Relaxed crystal structures

La2AlCrO6 (R-3), relaxed in r2SCAN+U:
{"group": "R-3", "cell": {"a": 5.455, "c": 13.217}, "sites": [["Cr", "3a", 0, 0, 0], ["Al", "3b", 0, 0, 0.5], ["La", "6c", 0, 0, 0.2502], ["O", "18f", 0.546, -0.0072, 0.2486]]}

LuCr(BO3)2 (R-3), relaxed in r2SCAN+U:
{"group": "R-3", "cell": {"a": 4.74, "c": 15.296}, "sites": [["Cr", "3a", 0, 0, 0], ["Lu", "3b", 0, 0, 0.5], ["B", "6c", 0, 0, 0.2589], ["O", "18f", 0.3015, 0.0241, 0.256]]}
